Relaxed structures: Fe2CoGe

In Fe2CoGe, one Ge atom in 8 was replaced by Al or Si. All runs used one cell of 32 atoms, in which the atoms and the lattice relaxed.

Al substituting for Ge in Fe2CoGe (F-43m), 1 in 8, spin-polarized, relaxed in r2SCAN:
{"group": "F-43m", "cell": {"a": 11.385}, "sites": [["Al", "4a", 0, 0, 0], ["Co", "16e", 0.1248, 0.1248, 0.3752], ["Co", "16e", 0.1255, 0.1255, 0.8745], ["Fe", "4c", 0.25, 0.25, 0.25], ["Fe", "4d", 0.25, 0.25, 0.75], ["Fe", "16e", 0.1248, 0.1248, 0.6248], ["Fe", "16e", 0.1257, 0.1257, 0.1257], ["Fe", "24f", 0, 0, 0.2485], ["Ge", "4b", 0, 0, 0.5], ["Ge", "24g", 0.0003, 0.25, 0.75]]}

Al substituting for Ge in Fe2CoGe (F-43m), 1 in 8, spin-polarized, relaxed in PBEsol:
{"group": "F-43m", "cell": {"a": 11.258}, "sites": [["Al", "4a", 0, 0, 0], ["Co", "16e", 0.1245, 0.1245, 0.3755], ["Co", "16e", 0.1256, 0.1256, 0.8744], ["Fe", "4c", 0.25, 0.25, 0.25], ["Fe", "4d", 0.25, 0.25, 0.75], ["Fe", "16e", 0.1248, 0.1248, 0.6248], ["Fe", "16e", 0.1259, 0.1259, 0.1259], ["Fe", "24f", 0, 0, 0.2482], ["Ge", "4b", 0, 0, 0.5], ["Ge", "24g", 0, 0.25, 0.75]]}

Si substituting for Ge in Fe2CoGe (F-43m), 1 in 8, spin-polarized, relaxed in r2SCAN:
{"group": "F-43m", "cell": {"a": 11.349}, "sites": [["Co", "16e", 0.1231, 0.1231, 0.8769], ["Co", "16e", 0.1253, 0.1253, 0.3747], ["Fe", "4c", 0.25, 0.25, 0.25], ["Fe", "4d", 0.25, 0.25, 0.75], ["Fe", "16e", 0.1235, 0.1235, 0.1235], ["Fe", "16e", 0.1252, 0.1252, 0.6252], ["Fe", "24f", 0, 0, 0.2494], ["Ge", "4b", 0, 0, 0.5], ["Ge", "24g", 0.0002, 0.25, 0.75], ["Si", "4a", 0, 0, 0]]}

Si substituting for Ge in Fe2CoGe (F-43m), 1 in 8, spin-polarized, relaxed in PBEsol:
{"group": "F-43m", "cell": {"a": 11.239}, "sites": [["Co", "16e", 0.1233, 0.1233, 0.8767], ["Co", "16e", 0.1253, 0.1253, 0.3747], ["Fe", "4c", 0.25, 0.25, 0.25], ["Fe", "4d", 0.25, 0.25, 0.75], ["Fe", "16e", 0.1235, 0.1235, 0.1235], ["Fe", "16e", 0.1252, 0.1252, 0.6252], ["Fe", "24f", 0, 0, 0.2493], ["Ge", "4b", 0, 0, 0.5], ["Ge", "24g", 0.0001, 0.25, 0.75], ["Si", "4a", 0, 0, 0]]}
